Relaxed structures from a DFT study of a free-standing (110) film of 5 cation layers cut from polar orthorhombic (Pmn21) HfO2; indexed on a 3.4 × 5.1 × 3.8 Å cell, at +1.5% biaxial strain, bare

They can include metastable forms, forms that only their symmetry keeps from distorting, and reference structures, such as a clean host or a free molecule. Many lattices were held, and may come from another functional. Learned potentials proposed many of the starting structures, and made any amorphous part.

A bulk crystal (HfO2), relaxed in r2SCAN+rVV10 with the lattice of the film's plane held:
{"group": "P2_1", "cell": {"a": 3.385, "b": 3.844, "c": 5.16, "beta": 91.62}, "sites": [["Hf", "2a", 0.253, 0.4729, 0.2636], ["O", "2a", 0.2477, 0.9795, 0.445], ["O", "2a", 0.2526, 0.1367, 0.9316]]}

A film (20 Hf and 40 O atoms), relaxed in r2SCAN+rVV10:
60
Lattice="7.3384 0 0 3.3111 6.5489 0 0 0 27.3" pbc="T T F"
O 8.861 4.035 7.022
O 5.639 3.122 7.246
O 3.733 0.72 7.342
O 7.347 0.116 7.439
Hf 5.575 1.255 7.934
Hf 7.149 4.186 8.093
Hf 3.044 4.684 8.125
Hf 1.903 0.973 8.191
O 5.462 5.496 8.613
O 7.632 2.301 8.723
O 3.027 2.685 8.944
O 8.648 5.621 8.917
O 5.403 1.696 9.892
O 3.395 5.035 10.123
O 1.675 0.891 10.299
O 6.968 4.184 10.294
Hf 7.285 2.103 10.818
Hf 5.305 5.347 10.783
Hf 3.53 2.086 10.861
Hf 8.838 5.324 10.96
O 3.85 0.022 11.369
O 1.817 3.28 11.419
O 4.772 3.491 11.716
O 6.696 0.328 11.766
O 5.042 5.966 12.747
O 7.066 2.773 12.778
O 3.26 1.916 13.083
O 8.58 5.201 13.144
Hf 1.597 3.102 13.612
Hf 6.887 6.404 13.595
Hf 5.168 3.079 13.697
Hf 10.493 6.327 13.696
O 5.48 1.045 14.182
O 3.459 4.288 14.191
O 1.02 1.262 14.511
O 6.35 4.565 14.567
O 3.335 0.527 15.529
O 8.714 3.652 15.591
O 4.884 2.923 15.941
O 10.241 6.197 15.877
Hf 5.245 0.861 16.341
Hf 3.191 4.135 16.442
Hf 1.487 0.789 16.491
Hf 6.814 4.025 16.512
O 7.106 2.009 17
O 5.095 5.256 17.009
O 7.955 5.59 17.177
O 2.696 2.283 17.414
O 5.065 1.165 18.389
O 2.883 4.852 18.354
O 1.15 0.571 18.582
O 6.612 3.946 18.685
Hf 4.92 5.084 19.114
Hf 7.023 1.852 19.206
Hf 8.43 5.743 19.175
Hf 3.011 1.934 19.372
O 6.539 6.386 19.866
O 4.316 3.339 19.963
O 8.652 2.72 20.056
O 6.388 0.254 20.278

A film (20 Hf and 40 O atoms), relaxed in r2SCAN+rVV10:
60
Lattice="7.3384 0 0 3.3111 6.5489 0 0 0 27.1" pbc="T T F"
O 3.547 0.737 7.02
O 9.069 3.983 7.332
O 3.625 6.385 7.256
O 5.347 3.368 7.433
Hf 3.573 4.51 7.929
Hf 1.835 0.892 8.094
Hf 5.069 1.388 8.12
Hf 7.24 4.228 8.187
O 7.498 2.21 8.616
O 5.626 5.553 8.716
O 3.333 2.328 8.91
O 8.361 5.939 8.945
O 3.401 4.946 9.887
O 5.421 1.744 10.116
O 1.657 0.888 10.295
O 7.008 4.148 10.296
Hf 7.33 2.056 10.785
Hf 5.282 5.354 10.813
Hf 8.866 5.34 10.858
Hf 3.525 2.031 10.955
O 1.847 3.28 11.363
O 7.156 6.534 11.42
O 6.802 0.195 11.709
O 4.689 3.581 11.765
O 7.065 2.691 12.741
O 5.07 6 12.784
O 3.259 1.904 13.129
O 8.602 5.17 13.096
Hf 1.579 3.106 13.597
Hf 6.931 6.362 13.605
Hf 5.176 3.049 13.701
Hf 10.505 6.314 13.693
O 5.482 1.004 14.167
O 3.475 4.288 14.194
O 1.027 1.265 14.546
O 6.385 4.513 14.534
O 3.376 0.416 15.57
O 8.703 3.699 15.564
O 4.911 2.899 15.889
O 10.23 6.178 15.895
Hf 5.235 0.83 16.394
Hf 3.222 4.105 16.394
Hf 1.492 0.751 16.493
Hf 6.821 4.023 16.5
O 7.127 1.984 17.001
O 5.112 5.253 16.994
O 2.67 2.258 17.333
O 7.996 5.53 17.337
O 4.985 1.475 18.305
O 2.971 4.753 18.308
O 1.19 0.603 18.657
O 6.516 3.878 18.66
Hf 6.929 1.792 19.134
Hf 4.915 5.067 19.131
Hf 3.128 1.894 19.276
Hf 8.455 5.17 19.279
O 8.631 3.033 19.795
O 6.617 6.309 19.794
O 6.277 0.091 20.08
O 4.263 3.364 20.076

A film (20 Hf and 40 O atoms), relaxed in r2SCAN+rVV10:
60
Lattice="7.3384 0 0 3.3111 6.5489 0 0 0 26.9" pbc="T T F"
O 3.732 0.778 7.018
O 9.057 4.053 7.018
O 0.042 0.006 7.307
O 5.367 3.281 7.307
Hf 5.555 1.127 7.822
Hf 3.541 4.402 7.822
Hf 1.92 0.964 7.967
Hf 7.244 4.238 7.967
O 7.584 2.275 8.442
O 5.57 5.549 8.442
O 3.078 2.556 8.792
O 8.403 5.83 8.792
O 5.439 1.699 9.764
O 3.426 4.973 9.764
O 1.661 0.873 10.103
O 6.986 4.147 10.103
Hf 7.315 2.069 10.604
Hf 5.302 5.343 10.604
Hf 3.542 2.042 10.705
Hf 8.867 5.316 10.705
O 1.841 3.268 11.208
O 7.166 6.543 11.208
O 6.759 0.24 11.531
O 4.746 3.514 11.531
O 7.072 2.695 12.561
O 5.059 5.97 12.561
O 3.269 1.898 12.919
O 8.594 5.173 12.919
Hf 1.594 3.093 13.402
Hf 6.918 6.368 13.402
Hf 5.175 3.039 13.499
Hf 10.5 6.313 13.499
O 5.485 1.005 13.982
O 3.471 4.279 13.982
O 1.044 1.245 14.34
O 6.369 4.519 14.34
O 3.377 0.416 15.37
O 8.701 3.69 15.37
O 4.907 2.897 15.693
O 10.232 6.171 15.693
Hf 5.234 0.826 16.197
Hf 3.22 4.1 16.197
Hf 1.494 0.745 16.297
Hf 6.818 4.02 16.297
O 7.126 1.977 16.798
O 5.112 5.251 16.798
O 2.67 2.252 17.137
O 7.995 5.527 17.137
O 4.984 1.472 18.109
O 2.971 4.746 18.109
O 1.189 0.599 18.459
O 6.514 3.873 18.459
Hf 6.928 1.788 18.934
Hf 4.915 5.063 18.934
Hf 3.129 1.892 19.079
Hf 8.453 5.166 19.079
O 8.63 3.031 19.594
O 6.616 6.305 19.594
O 6.276 0.086 19.882
O 4.263 3.361 19.882
